Relaxed structures: Fm-3m HgF2(111) on Fm-3m CaF2(111)

1 cell of HgF2(111) on 1 of CaF2(111), with [01-1] along [10-1]; the film is strained by −2.0% and −2.0% in the plane and +3.5% along its normal. The learned potential PET-MAD placed the film on the substrate, for up to three pairs of terminations. DFT then relaxed up to 6 Å on each side of the interface, with the rest of the substrate held and the rest of the film rigid, and the same atoms of each slab alone.

The interface (6 Ca, 26 F and 7 Hg atoms), relaxed in r2SCAN+rVV10:
39
Lattice="3.8374 0 0 -1.9187 3.3233 0 0 0 53.76" pbc="T T F"
F 0.004 0.002 6.702
Ca 1.921 1.106 7.511
F 0.004 2.216 8.302
F 1.919 1.107 9.844
Ca -0.004 2.215 10.628
F 1.919 3.322 11.416
F 0 2.216 12.987
Ca 0 0 13.771
F 1.919 1.108 14.554
F 0 0 16.121
Ca 1.919 1.108 16.904
F 0 2.216 17.687
F 1.919 1.107 19.253
Ca 0 2.215 20.034
F -1.918 3.322 20.817
F 0.001 2.214 22.381
Ca -1.918 3.322 23.164
F 1.92 1.106 23.938
F -1.917 3.322 25.523
Hg 1.92 1.106 26.375
F 0.002 2.213 27.202
F 1.921 1.106 28.818
Hg 0.002 2.214 29.651
F -1.916 3.322 30.483
F 0.003 2.212 32.101
Hg -1.916 3.32 32.937
F 1.921 1.104 33.772
F -1.916 3.319 35.411
Hg 1.921 1.104 36.247
F 0.002 2.212 37.082
F 1.922 1.104 38.721
Hg 0.003 2.212 39.557
F -1.917 3.319 40.392
F 0.003 2.212 42.031
Hg 1.921 3.317 42.868
F 1.92 1.104 43.684
F 1.918 3.32 45.344
Hg 1.917 1.103 46.189
F -0.004 2.211 47.002

The strained slab of Fm-3m HgF2(111) alone (14 F and 7 Hg atoms), relaxed in r2SCAN+rVV10:
21
Lattice="3.8374 0 0 -1.9187 3.3233 0 0 0 34.56" pbc="T T F"
F -1.914 3.322 6.56
Hg 1.923 1.106 7.377
F 0.005 2.215 8.205
F 1.925 1.105 9.841
Hg 0.005 2.211 10.675
F -1.911 3.315 11.505
F 0.008 2.21 13.13
Hg -1.91 3.318 13.966
F 1.927 1.103 14.801
F -1.91 3.318 16.44
Hg 1.927 1.103 17.276
F 0.008 2.21 18.111
F 1.927 1.103 19.75
Hg 0.008 2.211 20.586
F -1.911 3.318 21.421
F 0.008 2.21 23.06
Hg -1.911 3.315 23.897
F 1.925 1.102 24.713
F -1.913 3.319 26.373
Hg 1.923 1.102 27.218
F 0.002 2.21 28.031
